Relaxed crystal structures

TiS2 (Fd-3m), relaxed in r2SCAN+D4:
{"group": "Fd-3m", "origin": 2, "cell": {"a": 9.762}, "sites": [["Ti", "16d", 0.5, 0.5, 0.5], ["S", "32e", 0.252, 0.252, 0.252]]}

Ti2N2IBr (Pmm2), relaxed in r2SCAN+D4:
{"group": "Pmm2", "cell": {"a": 3.919, "b": 3.441, "c": 8.779}, "sites": [["Ti", "1b", 0, 0.5, 0.0826], ["Ti", "1c", 0.5, 0, 0.9171], ["N", "1a", 0, 0, 0.9635], ["N", "1d", 0.5, 0.5, 0.0368], ["I", "1a", 0, 0, 0.3329], ["Br", "1d", 0.5, 0.5, 0.6912]]}

Ti2N2IBr (P21/m), relaxed in r2SCAN+D4:
{"group": "P2_1/m", "cell": {"a": 7.824, "b": 3.443, "c": 8.897, "beta": 91.31}, "sites": [["Ti", "2e", 0.1273, 0.25, 0.0814], ["Ti", "2e", 0.627, 0.25, 0.0824], ["N", "2e", 0.1245, 0.75, 0.964], ["N", "2e", 0.6237, 0.75, 0.9644], ["I", "2e", 0.1355, 0.75, 0.3284], ["Br", "2e", 0.6314, 0.75, 0.3056]]}

HfTi2S6 (C2/m), relaxed in r2SCAN+D4:
{"group": "C2/m", "cell": {"a": 18.138, "b": 3.496, "c": 5.847, "beta": 90.1}, "sites": [["Hf", "2a", 0, 0, 0], ["Ti", "4i", 0.3309, 0, -0.004], ["S", "4i", 0.1158, 0, 0.2423], ["S", "4i", 0.4399, 0, 0.2463], ["S", "4i", 0.778, 0, 0.236]]}

Ti2N2IBr (Pmm2), relaxed in r2SCAN:
{"group": "Pmm2", "cell": {"a": 3.93, "b": 3.45, "c": 8.991}, "sites": [["Ti", "1b", 0, 0.5, 0.0797], ["Ti", "1c", 0.5, 0, 0.918], ["N", "1a", 0, 0, 0.9636], ["N", "1d", 0.5, 0.5, 0.0348], ["I", "1a", 0, 0, 0.3247], ["Br", "1d", 0.5, 0.5, 0.697]]}

HfTi2Se2S4 (Cm), relaxed in r2SCAN+D4:
{"group": "Cm", "cell": {"a": 18.379, "b": 3.538, "c": 5.995, "beta": 89.1}, "sites": [["Hf", "2a", 0, 0, 0], ["Ti", "2a", 0.6709, 0, 0.0055], ["Ti", "2a", 0.335, 0, 0.0009], ["Se", "2a", 0.1163, 0, 0.264], ["Se", "2a", 0.2263, 0, 0.7461], ["S", "2a", 0.78, 0, 0.2253], ["S", "2a", 0.5628, 0, 0.7684], ["S", "2a", 0.4407, 0, 0.2421], ["S", "2a", 0.8887, 0, 0.7654]]}

HfTi2Se6 (R-3), relaxed in r2SCAN+D4:
{"group": "R-3", "cell": {"a": 6.283, "c": 18.553}, "sites": [["Hf", "3a", 0, 0, 0], ["Ti", "6c", 0, 0, 0.3336], ["Se", "18f", 0.3439, 0.0003, 0.0824]]}

TiNI (P42/nmc), relaxed in r2SCAN+D4:
{"group": "P4_2/nmc", "origin": 1, "cell": {"a": 3.722, "c": 18.33}, "sites": [["Ti", "4c", 0, 0, 0.2909], ["N", "4d", 0, 0.5, 0.2397], ["I", "4d", 0, 0.5, 0.4087]]}

Ti2N2IBr (Pmmn), relaxed in r2SCAN+D4:
{"group": "Pmmn", "origin": 1, "cell": {"a": 3.918, "b": 3.442, "c": 17.565}, "sites": [["Ti", "2b", 0, 0.5, 0.2787], ["Ti", "2b", 0, 0.5, 0.8041], ["N", "2a", 0, 0, 0.2196], ["N", "2a", 0, 0, 0.7438], ["I", "2a", 0, 0, 0.4042], ["Br", "2a", 0, 0, 0.9164]]}

Ti2N2IBr (Cmcm), relaxed in r2SCAN+D4:
{"group": "Cmcm", "cell": {"a": 3.441, "b": 35.952, "c": 3.918}, "sites": [["Ti", "4c", 0, 0.6138, 0.25], ["Ti", "4c", 0, 0.8458, 0.25], ["N", "4c", 0, 0.1427, 0.25], ["N", "4c", 0, 0.3752, 0.25], ["I", "4c", 0, 0.0524, 0.25], ["Br", "4c", 0, 0.2909, 0.25]]}

HfTi2Se3S3 (R3), relaxed in r2SCAN+D4:
{"group": "R3", "cell": {"a": 6.167, "c": 18.078}, "sites": [["Hf", "3a", 0, 0, 0], ["Ti", "3a", 0, 0, 0.3355], ["Ti", "3a", 0, 0, 0.6686], ["Se", "9b", 0.3426, 0.0002, 0.0893], ["S", "9b", 0.6544, -0.0002, 0.927]]}
